Relaxed structures: Si/Ge0.9375Sn0.0625 on Si0.6875Ge0.3125(001)

Each layer is strained to the substrate's lattice, and an alloy is one quasirandom cell.

Bulk Ge0.9375Sn0.0625, strained in its (001) plane (30 Ge and 2 Sn atoms), relaxed in r2SCAN+rVV10:
32
Lattice="7.7782 0 0 0 7.7782 0 0 0 11.7303" pbc="T T T"
Ge 0.02 3.891 0.749
Ge 0.002 7.777 0.731
Ge 3.889 0.084 0.819
Ge 3.876 3.812 0.839
Ge 1.926 0.015 2.226
Ge 5.853 0.015 2.224
Ge 1.927 3.876 2.224
Ge 5.855 3.876 2.221
Ge 1.942 5.818 3.646
Ge 5.85 1.946 3.685
Ge 1.927 1.962 3.666
Ge 5.834 5.833 3.666
Ge 0.013 1.962 5.108
Ge 3.874 1.962 5.105
Ge 0.013 5.812 5.111
Ge 3.874 5.814 5.108
Ge 0.077 0.013 6.492
Ge 3.805 0 6.513
Ge 3.89 3.887 6.6
Ge 7.777 3.869 6.582
Ge 1.926 0.023 8.026
Sn 5.843 0.017 8.045
Ge 1.931 3.872 8.041
Ge 5.847 3.861 8.052
Ge 1.865 5.84 9.438
Ge 1.944 1.945 9.531
Ge 5.925 5.742 9.531
Ge 5.827 2.024 9.624
Ge 0.017 1.959 11.021
Ge 3.866 1.963 11.037
Ge 0.028 5.82 11.009
Sn 3.872 5.824 11.017

A superlattice of the two layers (46 Ge, 48 Si and 2 Sn atoms), relaxed in r2SCAN:
96
Lattice="7.7782 0 0 0 7.7782 0 0 0 33.7339" pbc="T T T"
Si 3.895 0 0.663
Si -0.001 3.901 0.675
Si 3.892 3.89 0.655
Si 7.774 7.767 0.684
Si 1.95 3.894 2.007
Si 5.83 3.894 2.01
Si 1.95 7.774 2.009
Si 5.83 7.774 2.019
Si 1.947 1.946 3.354
Si 5.833 1.947 3.358
Si 1.95 5.834 3.361
Si 5.829 5.832 3.366
Si 0.001 1.946 4.703
Si 3.889 1.946 4.706
Si 0.001 5.833 4.705
Si 3.889 5.833 4.714
Si 0.001 0.001 6.052
Si 3.889 0.002 6.056
Si 0.001 3.889 6.053
Si 3.889 3.888 6.057
Si 1.944 0.001 7.402
Si 5.835 0.001 7.402
Si 1.944 3.888 7.402
Si 5.835 3.888 7.402
Si 1.944 1.945 8.749
Si 1.944 5.833 8.748
Si 5.834 5.833 8.749
Si 5.834 1.945 8.75
Si 0.001 1.945 10.097
Si 3.888 1.945 10.096
Si 0.001 5.833 10.097
Si 3.888 5.833 10.097
Si 0.001 0 11.442
Si 3.887 0 11.442
Si 0 3.889 11.446
Si 3.888 3.889 11.446
Si 1.944 0.001 12.793
Si 5.834 0.001 12.784
Si 1.944 3.888 12.796
Si 5.834 3.888 12.793
Si 1.943 1.943 14.146
Si 5.834 1.939 14.138
Si 1.942 5.835 14.142
Si 5.835 5.839 14.134
Si 3.893 1.939 15.484
Si 7.773 1.939 15.486
Si 3.893 5.838 15.475
Si 7.773 5.838 15.483
Ge 3.9 3.894 16.859
Ge 7.765 3.89 16.868
Ge 3.889 7.772 16.88
Ge 7.777 7.776 16.889
Ge 1.948 3.893 18.287
Ge 5.828 3.894 18.337
Ge 1.948 7.772 18.341
Ge 5.829 7.773 18.343
Ge 1.957 1.972 19.743
Ge 5.82 1.946 19.781
Ge 1.943 5.803 19.766
Ge 5.832 5.831 19.802
Ge 0.017 1.967 21.18
Ge 3.87 1.966 21.233
Ge 0.015 5.809 21.237
Ge 3.869 5.809 21.238
Ge 0.075 0.028 22.601
Ge 3.801 0 22.64
Ge 3.889 3.886 22.734
Ge 7.777 3.856 22.696
Ge 1.919 0.028 24.15
Sn 5.846 0.02 24.176
Ge 1.926 3.868 24.169
Ge 5.852 3.855 24.183
Ge 1.865 5.841 25.565
Ge 1.943 1.946 25.666
Ge 5.93 5.737 25.667
Ge 5.826 2.025 25.768
Ge 0.021 1.964 27.164
Ge 3.861 1.97 27.183
Ge 0.035 5.815 27.15
Sn 3.87 5.821 27.159
Ge 0.004 0 28.598
Ge 0.034 3.891 28.637
Ge 3.89 0.088 28.693
Ge 3.861 3.813 28.733
Ge 1.924 0.019 30.1
Ge 5.859 0.02 30.095
Ge 5.859 3.874 30.095
Ge 1.922 3.871 30.154
Ge 5.837 5.836 31.529
Ge 1.917 1.932 31.588
Ge 5.865 1.947 31.566
Ge 1.943 5.847 31.55
Ge 3.896 1.941 32.997
Ge 3.895 5.839 32.995
Ge 7.774 5.839 33.001
Ge 7.774 1.941 33.051
